Relaxed structures: Fm-3m Au(100) on Pm-3m SrTiO3(100)

9 cells of Au(100) on 5 of SrTiO3(100), with [01-1] along [012]; the film is strained by +0.0% and +0.0% in the plane and −0.1% along its normal. The learned potential PET-MAD placed the film on the substrate, for up to three pairs of terminations. DFT then relaxed up to 6 Å on each side of the interface, with the rest of the substrate held and the rest of the film rigid, and the same atoms of each slab alone.

The interface (Au54O75Sr25Ti25), relaxed in r2SCAN+rVV10:
179
Lattice="3.902 7.804 0 -7.804 3.902 0 0 0 44.8" pbc="T T F"
O -3.856 1.979 7.122
O 0.046 1.979 7.122
O -5.815 3.936 7.115
O -1.913 3.936 7.115
O -3.856 5.881 7.122
O 0.046 5.881 7.122
O -5.815 7.838 7.115
O -1.913 7.838 7.115
O 1.989 7.838 7.115
O -3.856 9.783 7.122
Ti -2.012 1.905 7.209
Ti -5.914 5.807 7.209
Ti -2.012 5.807 7.209
Ti 1.89 5.807 7.209
Ti -2.012 9.709 7.209
Sr -3.937 3.886 8.949
Sr -0.035 3.886 8.949
Sr -3.937 7.788 8.949
Sr -0.035 7.788 8.949
Sr 3.867 7.788 8.949
O -1.932 1.957 9.05
O -5.834 5.859 9.05
O -1.932 5.859 9.05
O 1.97 5.859 9.05
O -1.932 9.761 9.05
Ti -1.994 1.948 11.017
O -3.88 1.952 11
O 0.022 1.952 11
O -5.825 3.902 11.001
O -1.923 3.902 11.001
Ti -5.896 5.85 11.017
Ti -1.994 5.85 11.017
Ti 1.908 5.85 11.017
O -3.88 5.854 11
O 0.022 5.854 11
O -5.825 7.804 11.001
O -1.923 7.804 11.001
O 1.979 7.804 11.001
O -3.88 9.755 11
Ti -1.994 9.752 11.017
Sr 0 0 12.939
O -1.951 1.951 12.939
Sr -3.902 3.902 12.939
Sr 0 3.902 12.939
O -5.853 5.853 12.939
O -1.951 5.853 12.939
O 1.951 5.853 12.939
Sr -3.902 7.804 12.939
Sr 0 7.804 12.939
O -1.951 9.755 12.939
O -3.902 1.951 14.89
Ti -1.951 1.951 14.89
O 0 1.951 14.89
O -5.853 3.902 14.89
O -1.951 3.902 14.89
O 1.951 3.902 14.89
Ti -5.853 5.853 14.89
O -3.902 5.853 14.89
Ti -1.951 5.853 14.89
O 0 5.853 14.89
Ti 1.951 5.853 14.89
O -1.951 7.804 14.89
O 1.951 7.804 14.89
O -3.902 9.755 14.89
Ti -1.951 9.755 14.89
Sr 0 0 16.841
O -1.951 1.951 16.841
Sr -3.902 3.902 16.841
Sr 0 3.902 16.841
O -5.853 5.853 16.841
O -1.951 5.853 16.841
O 1.951 5.853 16.841
Sr -3.902 7.804 16.841
Sr 0 7.804 16.841
O -1.951 9.755 16.841
O -3.902 1.951 18.792
Ti -1.951 1.951 18.792
O 0 1.951 18.792
O -5.853 3.902 18.792
O -1.951 3.902 18.792
O 1.951 3.902 18.792
Ti -5.853 5.853 18.792
O -3.902 5.853 18.792
Ti -1.951 5.853 18.792
O 0 5.853 18.792
Ti 1.951 5.853 18.792
O -1.951 7.804 18.792
O 1.951 7.804 18.792
O -3.902 9.755 18.792
Ti -1.951 9.755 18.792
O -1.944 1.944 20.73
Sr -3.894 3.903 20.705
Sr -0.006 3.909 20.706
O -5.861 5.841 20.745
O -1.962 5.855 20.722
O 1.97 5.854 20.729
Sr -3.899 7.807 20.706
Sr 0.003 7.801 20.707
Sr 3.894 7.803 20.702
O -1.96 9.774 20.741
Ti -1.954 1.949 22.731
O -3.902 1.954 22.652
O -0.007 1.952 22.696
O -5.855 3.914 22.72
O -1.949 3.897 22.687
Ti -5.859 5.86 22.716
O -3.916 5.851 22.703
Ti -1.949 5.854 22.74
O 0.006 5.857 22.669
Ti 1.952 5.855 22.734
O -5.851 7.801 22.656
O -1.956 7.818 22.683
O 1.953 7.795 22.689
O -3.888 9.759 22.714
Ti -1.948 9.759 22.724
Sr -0.006 0.015 24.452
Sr -3.875 3.88 24.459
Sr 0.023 3.937 24.467
Sr -3.918 7.779 24.462
Sr -0.032 7.818 24.469
O -2.002 1.914 24.642
O 1.961 5.796 24.636
O -1.941 5.869 24.601
O -5.905 5.919 24.683
O -1.87 9.778 24.672
Au -6.371 6.258 27.091
Au -1.345 10.166 27.121
Au -5.196 8.992 27.233
Au 1.394 8.982 27.211
Au -1.242 3.751 27.382
Au -3.807 5.003 27.395
Au 0.022 6.337 27.365
Au -2.572 7.579 27.37
Au -3.871 11.527 27.467
Au -0.561 1.811 29.305
Au -3.238 3.029 29.282
Au 0.739 4.344 29.269
Au -5.781 4.356 29.295
Au -4.562 6.99 29.272
Au 1.958 7.007 29.328
Au -0.593 8.332 29.261
Au -3.214 9.549 29.316
Au -1.893 5.68 29.384
Au -1.25 3.721 31.337
Au -3.861 5.025 31.334
Au -6.447 6.323 31.341
Au 0.05 6.336 31.34
Au -2.561 7.633 31.337
Au -5.165 8.935 31.336
Au 1.351 8.943 31.338
Au -1.262 10.226 31.34
Au -3.856 11.533 31.331
Au -0.606 1.777 33.373
Au -3.207 3.077 33.373
Au -5.808 4.378 33.373
Au 0.695 4.378 33.373
Au -1.906 5.679 33.373
Au -4.508 6.979 33.373
Au 1.996 6.979 33.373
Au -0.606 8.28 33.373
Au -3.207 9.581 33.373
Au -1.263 3.717 35.439
Au -3.864 5.018 35.439
Au -6.465 6.319 35.439
Au 0.038 6.319 35.439
Au -2.563 7.619 35.439
Au -5.165 8.92 35.439
Au 1.339 8.92 35.439
Au -1.263 10.221 35.439
Au -3.864 11.521 35.439
Au -0.611 1.767 37.475
Au -3.212 3.067 37.475
Au -5.814 4.368 37.475
Au 0.69 4.368 37.475
Au -1.912 5.669 37.475
Au -4.513 6.969 37.475
Au 1.99 6.969 37.475
Au -0.611 8.27 37.475
Au -3.212 9.571 37.475

The strained slab of Fm-3m Au(100) alone (Au54), relaxed in r2SCAN+rVV10:
54
Lattice="3.902 7.804 0 -7.804 3.902 0 0 0 24" pbc="T T F"
Au -1.257 3.738 6.976
Au -3.858 5.039 6.976
Au -6.459 6.339 6.976
Au 0.044 6.339 6.976
Au -2.557 7.64 6.976
Au -5.159 8.941 6.976
Au 1.345 8.941 6.976
Au -1.257 10.241 6.976
Au -3.858 11.542 6.976
Au -0.607 1.788 8.964
Au -3.208 3.088 8.964
Au -5.81 4.389 8.964
Au 0.694 4.389 8.964
Au -1.908 5.69 8.964
Au -4.509 6.991 8.964
Au 1.994 6.99 8.964
Au -0.607 8.291 8.964
Au -3.208 9.592 8.964
Au -1.258 3.74 10.994
Au -3.86 5.04 10.994
Au -6.461 6.341 10.994
Au 0.042 6.341 10.994
Au -2.559 7.642 10.994
Au -5.161 8.942 10.994
Au 1.343 8.942 10.994
Au -1.258 10.243 10.994
Au -3.86 11.544 10.994
Au -0.61 1.789 13.031
Au -3.212 3.089 13.031
Au -5.813 4.39 13.031
Au 0.69 4.39 13.031
Au -1.911 5.69 13.031
Au -4.512 6.991 13.031
Au 1.991 6.991 13.031
Au -0.61 8.292 13.031
Au -3.212 9.592 13.031
Au -1.267 3.729 15.098
Au -3.869 5.03 15.098
Au -6.47 6.33 15.098
Au 0.033 6.33 15.098
Au -2.568 7.631 15.098
Au -5.169 8.932 15.098
Au 1.334 8.932 15.098
Au -1.267 10.232 15.098
Au -3.868 11.533 15.098
Au -0.616 1.778 17.134
Au -3.217 3.079 17.134
Au -5.818 4.38 17.134
Au 0.685 4.38 17.134
Au -1.916 5.68 17.134
Au -4.517 6.981 17.134
Au 1.986 6.981 17.134
Au -0.616 8.282 17.134
Au -3.217 9.582 17.134

The interface (Au54O75Sr25Ti25), relaxed in r2SCAN+rVV10:
179
Lattice="3.902 7.804 0 -7.804 3.902 0 0 0 44.8" pbc="T T F"
O -1.954 1.948 7.235
O -5.856 5.85 7.235
O -1.954 5.85 7.235
O 1.948 5.85 7.235
O -1.954 9.752 7.235
Sr -7.8 3.904 7.443
Sr -3.898 3.904 7.443
Sr 0.004 3.904 7.443
Sr -3.898 7.806 7.443
Sr 0.004 7.806 7.443
Ti -1.95 1.952 9.135
Ti -5.852 5.854 9.135
Ti -1.95 5.854 9.135
Ti 1.952 5.854 9.135
Ti -1.95 9.756 9.135
O -0.001 1.949 9.181
O -5.854 3.9 9.18
O -1.952 3.9 9.18
O 1.95 3.9 9.18
O -3.903 5.851 9.181
O -0.001 5.851 9.181
O -1.952 7.802 9.18
O 1.95 7.802 9.18
O -3.903 9.753 9.181
O -0.001 9.753 9.181
O -1.952 1.949 11.146
O -5.854 5.851 11.146
O -1.952 5.851 11.146
O 1.95 5.851 11.146
O -1.952 9.753 11.146
Sr -7.802 3.903 11.189
Sr -3.9 3.903 11.189
Sr 0.002 3.903 11.189
Sr -3.9 7.805 11.189
Sr 0.002 7.805 11.189
O -3.902 1.951 13.081
Ti -1.951 1.951 13.081
O 0 1.951 13.081
O -5.853 3.902 13.081
O -1.951 3.902 13.081
O 1.951 3.902 13.081
Ti -5.853 5.853 13.081
O -3.902 5.853 13.081
Ti -1.951 5.853 13.081
O 0 5.853 13.081
Ti 1.951 5.853 13.081
O -1.951 7.804 13.081
O 1.951 7.804 13.081
O -3.902 9.755 13.081
Ti -1.951 9.755 13.081
Sr 0 0 15.032
O -1.951 1.951 15.032
Sr -3.902 3.902 15.032
Sr 0 3.902 15.032
O -5.853 5.853 15.032
O -1.951 5.853 15.032
O 1.951 5.853 15.032
Sr -3.902 7.804 15.032
Sr 0 7.804 15.032
O -1.951 9.755 15.032
O -3.902 1.951 16.983
Ti -1.951 1.951 16.983
O 0 1.951 16.983
O -5.853 3.902 16.983
O -1.951 3.902 16.983
O 1.951 3.902 16.983
Ti -5.853 5.853 16.983
O -3.902 5.853 16.983
Ti -1.951 5.853 16.983
O 0 5.853 16.983
Ti 1.951 5.853 16.983
O -1.951 7.804 16.983
O 1.951 7.804 16.983
O -3.902 9.755 16.983
Ti -1.951 9.755 16.983
Sr 0 0 18.934
O -1.951 1.951 18.934
Sr -3.902 3.902 18.934
Sr 0 3.902 18.934
O -5.853 5.853 18.934
O -1.951 5.853 18.934
O 1.951 5.853 18.934
Sr -3.902 7.804 18.934
Sr 0 7.804 18.934
O -1.951 9.755 18.934
Ti -1.974 1.93 20.871
O -3.885 1.961 20.888
O 0.019 1.961 20.871
O -5.839 3.919 20.863
O -1.941 3.912 20.867
Ti -5.876 5.829 20.857
Ti -1.98 5.827 20.869
Ti 1.927 5.828 20.87
O -3.899 5.866 20.873
O 0.006 5.862 20.886
O -5.843 7.805 20.88
O -1.94 7.82 20.888
O 1.963 7.809 20.887
Ti -1.98 9.736 20.869
O -3.893 9.766 20.867
O -1.884 1.981 22.823
O 1.978 5.828 22.825
O -1.979 5.859 22.822
O -1.946 9.83 22.818
Sr -3.921 3.876 22.904
Sr -0.029 3.873 22.906
O -5.841 5.847 22.876
Sr -3.931 7.786 22.912
Sr -0.033 7.782 22.875
Sr 3.877 7.776 22.9
Ti -2.028 1.873 24.695
O -3.864 1.956 24.664
O -1.938 3.94 24.689
Ti -5.898 5.807 24.733
Ti -1.99 5.794 24.697
Ti 1.871 5.821 24.699
O 0.018 5.887 24.673
O -1.914 7.842 24.663
O 1.96 7.819 24.669
Ti -2.012 9.683 24.692
O -3.869 9.777 24.687
O 0.032 1.919 24.802
O -5.76 3.931 24.822
O 1.922 3.928 24.782
O -3.873 5.941 24.801
Au -5.284 3.854 27.24
Au -0.073 1.377 27.253
Au 1.352 3.948 27.263
Au -3.877 6.449 27.25
Au -2.641 2.639 27.377
Au -1.272 5.203 27.391
Au 2.599 6.543 27.365
Au -0.021 7.82 27.357
Au -2.64 9.079 27.404
Au -5.867 5.854 29.239
Au -0.618 3.265 29.328
Au -3.313 4.564 29.318
Au 0.666 5.855 29.335
Au -1.982 7.137 29.34
Au -4.571 8.418 29.328
Au 1.948 8.491 29.327
Au -0.688 9.788 29.332
Au -3.273 11.114 29.318
Au -2.616 2.622 31.35
Au -0.015 7.819 31.339
Au -0.007 1.321 31.356
Au -5.229 3.922 31.356
Au 1.295 3.903 31.358
Au -1.316 5.206 31.352
Au -3.927 6.503 31.358
Au 2.595 6.516 31.351
Au -2.625 9.118 31.351
Au -0.667 3.262 33.384
Au -3.268 4.562 33.384
Au -5.87 5.863 33.384
Au 0.634 5.863 33.384
Au -1.968 7.164 33.384
Au -4.569 8.464 33.384
Au 1.934 8.464 33.384
Au -0.667 9.765 33.384
Au -3.268 11.066 33.384
Au -0.023 1.3 35.45
Au -2.625 2.601 35.45
Au -5.226 3.901 35.45
Au 1.277 3.901 35.45
Au -1.324 5.202 35.45
Au -3.925 6.503 35.45
Au 2.578 6.503 35.45
Au -0.023 7.803 35.45
Au -2.625 9.104 35.45
Au -0.672 3.251 37.486
Au -3.274 4.552 37.486
Au -5.875 5.853 37.486
Au 0.628 5.853 37.486
Au -1.973 7.153 37.486
Au -4.574 8.454 37.486
Au 1.929 8.454 37.486
Au -0.672 9.755 37.486
Au -3.274 11.055 37.486
